Relaxed point defects in Hf2Lu2O7 (Cm)

Each is one defect in a periodic cell, named by the atoms that it adds and removes. Nearby atoms may have rearranged, and its site needn't be the most stable one. Unless it was free, the lattice is the bulk crystal's, which may come from another functional.

N in place of one O atom (Hf16Lu16NO55, charge +1), loosely relaxed in r2SCAN:
88
Lattice="-10.2744 0 -0.0085 -5.0315 7.3611 7.1771 5.0315 7.3611 -7.1771" pbc="T T T"
O -1.413 7.362 -5.556
Lu 2.638 5.616 -5.341
O -6.036 7.371 -5.268
O 1.387 7.383 -5.338
Lu 2.659 9.131 -5.338
O -3.962 5.796 -3.699
Lu -0.051 7.391 -3.726
O -3.953 8.91 -3.717
O 1.175 5.278 -3.637
O 1.193 9.461 -3.626
O -1.391 9.198 -3.433
Hf -0.092 3.708 -3.269
O -6.52 5.414 -3.335
O -1.397 5.622 -3.349
Hf -5.278 7.359 -3.319
O -6.503 9.326 -3.313
Hf -0.111 11.017 -3.268
O -4.041 3.689 -1.938
Hf -2.853 5.472 -1.914
O 1.176 7.371 -1.862
Hf -2.815 9.246 -1.947
O -4.042 11.061 -1.921
Hf -2.746 2.007 -1.786
Hf -7.895 5.62 -1.815
Hf -7.881 9.108 -1.811
Hf -2.764 12.744 -1.784
O -8.773 3.631 -1.696
O -6.604 7.358 -1.711
O -3.861 7.361 -1.729
O -8.793 11.084 -1.686
O -1.414 3.838 -1.586
O -1.408 10.879 -1.574
N -1.537 8.103 -0.699
O -1.63 6.577 -0.566
O -1.327 1.493 -0.37
O -6.49 2.268 -0.391
O -6.564 12.357 -0.412
O -1.321 13.229 -0.365
O -6.547 5.126 -0.34
O -6.472 9.517 -0.306
Hf -10.27 0.011 0
Hf -5.115 3.73 -0.007
Hf -5.112 11.045 -0.004
Lu -4.953 0.094 0.07
O -8.954 1.554 0.147
O -3.836 2.108 0.147
Lu -10.106 3.49 0.063
O -3.772 5.244 0.106
O -9.122 5.636 0.096
Hf -10.096 7.401 0.073
Lu -5.101 7.522 0.058
O -9.058 9.079 0.136
O -3.806 9.467 0.113
Lu -10.119 11.279 0.064
O -3.866 12.664 0.147
O -8.952 13.196 0.163
O -1.354 3.735 1.601
O -1.369 11 1.599
O -6.578 7.37 1.679
Lu -7.456 1.95 1.762
O -8.773 3.655 1.804
Lu -7.495 5.381 1.814
Lu -2.43 5.647 1.846
O -3.739 7.366 1.787
Lu -2.408 9.069 1.825
Lu -7.496 9.367 1.848
O -8.786 11.085 1.807
Lu -7.457 12.792 1.791
O -5.841 3.713 1.921
O -11.029 7.36 1.945
O -5.853 11.059 1.942
Lu -10.214 3.729 3.374
Lu -5.109 7.357 3.411
Lu -10.234 11.009 3.373
O -3.858 5.267 3.495
O -8.974 5.794 3.507
O -8.979 8.945 3.509
O -3.855 9.469 3.484
O -11.552 5.46 3.83
O -11.55 9.255 3.835
O -6.411 5.517 3.901
Hf -10.244 7.363 3.871
O -6.404 9.206 3.896
Hf -12.898 5.644 5.339
O -3.911 7.367 5.262
Hf -12.892 9.071 5.347
O -11.54 7.344 5.518
O -8.596 7.374 5.514

N in place of one O atom (Hf16Lu16NO55, charge +3), loosely relaxed in r2SCAN:
88
Lattice="-10.2744 0 -0.0085 -5.0315 7.3611 7.1771 5.0315 7.3611 -7.1771" pbc="T T T"
Lu 2.698 5.584 -5.361
O 1.448 7.33 -5.392
O -1.387 7.446 -5.447
Lu 2.621 9.109 -5.379
O -5.996 7.339 -5.296
Lu 0.065 7.182 -3.756
O 1.216 5.245 -3.664
O -3.931 5.828 -3.698
O -3.855 8.945 -3.691
O 1.022 9.433 -3.619
O -1.379 5.481 -3.388
O -6.541 9.301 -3.389
Hf -0.146 3.706 -3.251
O -6.478 5.421 -3.314
Hf -5.279 7.374 -3.329
Hf 0.006 11.192 -3.31
O -1.393 8.167 -2.408
O -4.072 3.699 -1.922
Hf -2.858 5.46 -1.948
O 1.2 7.312 -1.856
O -1.472 10.787 -1.855
O -4.144 11.107 -1.936
Hf -2.786 1.997 -1.788
Hf -7.864 5.606 -1.809
Hf -7.898 9.111 -1.845
Hf -3.022 9.301 -1.817
Hf -2.779 12.739 -1.837
O -8.839 3.666 -1.689
O -6.61 7.388 -1.719
O -3.921 7.354 -1.68
O -8.733 11.153 -1.729
O -1.468 3.826 -1.554
N -1.404 8.054 -1.023
O -1.571 6.598 -0.657
O -1.362 1.479 -0.356
O -6.615 2.438 -0.423
O -6.55 9.689 -0.403
O -1.267 13.14 -0.443
O -6.455 5.225 -0.278
O -6.427 12.61 -0.313
Hf -5.11 3.665 0.015
Hf -5.13 11.052 0.007
Lu -10.08 11.255 0.03
O -8.987 1.541 0.118
O -3.894 2.057 0.121
Lu -10.172 3.456 0.053
O -3.775 5.239 0.12
O -9.051 5.655 0.132
Lu -5.173 7.096 0.056
Hf -10.033 7.353 0.09
O -9.079 9.078 0.088
O -3.7 9.578 0.111
O -3.784 12.625 0.125
O -8.926 13.205 0.145
Lu -4.967 14.583 0.077
Lu -7.539 1.948 1.642
O -1.414 3.761 1.594
O -1.323 10.981 1.563
O -6.624 7.375 1.669
O -3.76 7.405 1.733
O -8.835 3.652 1.786
Lu -2.411 5.707 1.838
Lu -7.484 9.379 1.803
O -8.772 11.105 1.764
Lu -7.462 12.823 1.797
Lu -7.526 5.367 1.864
O -11.06 7.43 1.878
Lu -2.469 9.137 1.905
O -5.847 11.027 1.926
O -5.898 3.596 1.992
Lu -10.208 11 3.347
Lu -10.274 3.755 3.351
Lu -5.121 7.43 3.384
O -3.829 5.361 3.458
O -8.99 5.806 3.48
O -8.977 8.969 3.498
O -3.866 9.466 3.512
O -11.546 5.537 3.836
O -11.555 9.287 3.822
O -6.388 5.593 3.879
Hf -10.249 7.407 3.871
O -6.416 9.237 3.897
O -3.91 7.374 5.247
Hf -12.928 9.116 5.317
Hf -12.846 5.731 5.396
O -8.638 7.35 5.493
O -11.541 7.446 5.527
Hf -5.057 7.337 7.139

N in place of one O atom (Hf16Lu16NO55, atomic moments summing to 0.8 μB), loosely relaxed in r2SCAN:
88
Lattice="-10.2744 0 -0.0085 -5.0315 7.3611 7.1771 5.0315 7.3611 -7.1771" pbc="T T T"
O -1.492 7.38 -5.571
Lu 2.66 5.615 -5.352
O 1.347 7.337 -5.396
Lu 2.626 9.074 -5.395
O -6.011 7.352 -5.26
Lu -0.079 7.393 -3.807
O 1.181 5.264 -3.696
O -3.933 5.724 -3.684
O -3.98 8.93 -3.701
O 1.154 9.481 -3.685
O -6.512 5.394 -3.353
O -1.414 9.14 -3.38
Hf -0.097 3.682 -3.308
O -1.364 5.598 -3.313
Hf -5.179 7.297 -3.344
O -6.561 9.258 -3.288
Hf -0.107 11.057 -3.324
O -4.028 3.664 -1.925
Hf -7.909 5.674 -1.869
O 1.05 7.363 -1.922
Hf -2.773 9.285 -1.851
O -4.03 11.037 -1.922
Hf -2.777 1.922 -1.84
Hf -2.727 5.358 -1.802
Hf -7.977 9.127 -1.796
Hf -2.748 12.738 -1.819
O -1.426 3.626 -1.682
O -8.832 3.714 -1.707
O -3.588 7.305 -1.707
N -6.518 7.428 -1.708
O -1.434 11.001 -1.693
O -8.835 11.1 -1.687
O -1.49 1.295 -0.403
O -6.632 2.428 -0.436
O -6.429 5.268 -0.445
O -1.471 8.662 -0.413
O -6.653 9.795 -0.393
O -6.445 12.576 -0.363
O -1.305 13.192 -0.363
O -1.305 5.805 -0.334
Hf -0.005 0.032 -0.007
Hf -5.139 3.681 -0.032
Lu -10.162 3.852 0.046
Lu -4.972 7.234 0.04
Hf -0.009 7.364 -0.007
Hf -5.14 11.02 -0.014
Lu -10.189 11.258 0.033
Lu -5.029 14.541 0.041
O -9.046 1.624 0.116
O -3.922 2.079 0.14
O -3.812 5.244 0.141
O -8.947 5.795 0.122
O -9.028 8.939 0.13
O -3.922 9.401 0.106
O -3.818 12.601 0.135
O -8.954 13.179 0.148
O -1.366 3.638 1.644
O -6.48 7.382 1.606
O -1.38 11.022 1.609
Lu -7.53 1.978 1.753
O -8.811 3.713 1.785
Lu -7.51 5.448 1.816
Lu -2.362 5.6 1.834
O -3.641 7.337 1.798
Lu -2.379 9.077 1.761
Lu -7.522 9.321 1.759
O -8.814 11.054 1.753
Lu -7.495 12.771 1.816
O -5.905 3.724 1.902
O -11.03 7.339 1.924
O -5.886 11.052 1.924
Lu -10.229 3.642 3.387
Lu -5.082 7.379 3.374
Lu -10.221 11 3.365
O -3.848 5.26 3.491
O -8.983 5.783 3.489
O -9.002 8.924 3.485
O -3.864 9.472 3.483
O -6.435 9.118 3.823
O -11.575 9.269 3.803
O -11.54 5.434 3.87
O -6.406 5.614 3.861
Hf -10.269 7.357 3.864
O -3.927 7.367 5.258
Hf -12.953 9.121 5.321
Hf -12.908 5.67 5.366
O -8.702 7.325 5.491
O -11.601 7.417 5.494

N in place of one O atom (Hf16Lu16NO55, charge +2, atomic moments summing to 0.7 μB), loosely relaxed in r2SCAN:
88
Lattice="-10.2744 0 -0.0085 -5.0315 7.3611 7.1771 5.0315 7.3611 -7.1771" pbc="T T T"
O -1.409 7.36 -5.559
Lu 2.637 5.615 -5.344
O -6.043 7.372 -5.271
O 1.396 7.381 -5.349
Lu 2.657 9.134 -5.332
O -3.979 5.788 -3.718
Lu -0.036 7.364 -3.748
O -3.973 8.922 -3.738
O 1.174 5.287 -3.626
O 1.189 9.447 -3.618
O -1.408 5.6 -3.371
O -1.396 9.16 -3.399
Hf -0.107 3.729 -3.251
O -6.522 5.411 -3.333
Hf -5.296 7.356 -3.329
O -6.506 9.332 -3.309
Hf -0.112 11.002 -3.251
Hf -2.891 5.451 -1.964
Hf -2.886 9.287 -1.999
O -4.058 3.682 -1.945
O -4.064 11.068 -1.936
Hf -2.749 2.007 -1.78
Hf -7.889 5.62 -1.816
O 1.146 7.374 -1.84
Hf -7.882 9.105 -1.809
Hf -2.766 12.748 -1.779
O -8.776 3.643 -1.675
O -6.621 7.357 -1.723
O -3.861 7.365 -1.746
O -8.803 11.07 -1.668
O -1.426 3.858 -1.577
O -1.431 10.88 -1.582
O -1.546 6.67 -0.75
N -1.499 8.055 -0.821
O -1.31 1.506 -0.372
O -6.473 2.283 -0.377
O -6.557 12.324 -0.413
O -1.315 13.224 -0.362
O -6.514 5.153 -0.333
O -6.433 9.49 -0.303
Hf -10.27 0.01 0
Hf -5.098 3.744 0
Lu -5.115 7.51 0.049
Hf -5.096 11.03 -0.002
Lu -4.949 0.106 0.071
O -3.824 2.117 0.147
Lu -10.117 3.465 0.069
O -3.704 5.256 0.076
O -9.094 5.649 0.129
Hf -10.033 7.379 0.14
O -3.722 9.447 0.076
Lu -10.135 11.293 0.069
O -3.859 12.656 0.14
O -8.941 1.545 0.156
O -9.024 9.051 0.159
O -8.946 13.196 0.156
O -1.365 3.747 1.606
O -1.381 10.988 1.604
O -6.582 7.37 1.685
Lu -7.446 1.948 1.763
O -8.77 3.654 1.801
Lu -7.48 5.374 1.83
O -3.757 7.371 1.796
O -8.785 11.083 1.795
Lu -7.449 12.785 1.769
O -5.822 3.707 1.935
Lu -2.473 5.63 1.908
O -11.084 7.379 1.906
Lu -2.467 9.107 1.928
Lu -7.484 9.37 1.859
O -5.828 11.046 1.941
Lu -10.227 3.75 3.356
Lu -5.129 7.36 3.427
Lu -10.236 10.996 3.357
O -3.867 5.261 3.529
O -8.988 5.805 3.497
O -8.99 8.939 3.497
O -3.868 9.474 3.527
O -11.559 5.486 3.832
O -6.416 5.518 3.904
Hf -10.255 7.367 3.881
O -11.555 9.248 3.854
O -6.409 9.218 3.904
O -3.909 7.37 5.269
Hf -12.901 5.644 5.36
Hf -12.89 9.073 5.382
O -11.539 7.343 5.541
O -8.602 7.38 5.508

N in place of one O atom (Hf16Lu16NO55, charge -1), relaxed in r2SCAN:
88
Lattice="-10.2744 0 -0.0085 -5.0315 7.3611 7.1771 5.0315 7.3611 -7.1771" pbc="T T T"
Lu 0.015 7.328 -7.116
O -1.472 7.369 -5.552
Lu 2.672 5.643 -5.392
O 1.361 7.369 -5.377
Lu 2.659 9.096 -5.389
O -6.01 7.355 -5.26
Lu -0.063 7.384 -3.785
O -3.995 8.906 -3.772
O 1.175 5.26 -3.702
O -3.964 5.76 -3.684
O 1.171 9.492 -3.684
O -6.535 9.278 -3.352
Hf -0.075 3.694 -3.319
O -6.526 5.443 -3.343
O -1.382 5.63 -3.322
Hf -5.214 7.362 -3.328
O -1.409 9.138 -3.346
Hf -0.092 11.061 -3.314
O -4.02 3.678 -1.916
O 1.128 7.358 -1.929
O -4.013 11.033 -1.9
Hf -2.755 1.953 -1.814
Hf -2.737 5.395 -1.817
Hf -7.883 5.649 -1.826
Hf -7.877 9.084 -1.834
Hf -2.758 12.782 -1.839
O -8.783 3.701 -1.708
O -1.416 3.673 -1.713
O -6.528 7.376 -1.683
O -3.617 7.356 -1.701
Hf -2.684 9.312 -1.745
O -1.42 11.1 -1.71
O -8.826 11.029 -1.647
O -1.421 1.449 -0.356
O -6.55 2.288 -0.393
O -6.501 5.119 -0.396
O -1.359 5.868 -0.354
O -6.552 9.7 -0.431
O -6.507 12.492 -0.352
O -1.431 13.39 -0.416
N -1.317 8.869 -0.317
Hf -0.003 0.016 -0.008
Lu -10.144 3.747 0.038
Hf -5.141 3.677 -0.01
Lu -4.973 7.31 0.048
Hf -0.024 7.358 0.012
Lu -10.246 10.718 0.027
Hf -5.129 11.039 -0.009
O -9.029 1.644 0.103
O -3.894 2.069 0.14
O -3.851 5.27 0.147
O -8.976 5.74 0.109
O -3.862 12.646 0.135
O -8.909 8.848 0.169
O -3.921 9.406 0.162
O -8.93 13.251 0.155
O -1.351 3.677 1.636
O -6.478 7.37 1.597
O -1.385 11.06 1.645
O -8.821 11.027 1.737
Lu -7.528 1.951 1.79
O -8.795 3.699 1.791
Lu -7.508 5.426 1.787
Lu -2.36 5.611 1.849
O -3.646 7.339 1.807
Lu -2.368 9.079 1.783
Lu -7.493 9.311 1.806
Lu -7.525 12.773 1.784
O -5.889 3.699 1.921
O -5.896 11.036 1.934
O -11.029 7.302 1.953
Lu -10.206 3.655 3.395
Lu -5.082 7.368 3.384
Lu -10.215 11.053 3.362
O -3.851 5.253 3.521
O -8.993 5.792 3.494
O -8.999 8.938 3.476
O -3.867 9.472 3.5
O -6.424 5.636 3.82
O -11.557 9.283 3.832
O -11.556 5.402 3.891
Hf -10.27 7.365 3.878
O -6.429 9.088 3.853
O -3.932 7.373 5.254
Hf -12.937 9.095 5.347
Hf -12.941 5.635 5.412
O -11.608 7.371 5.496
O -8.71 7.373 5.485
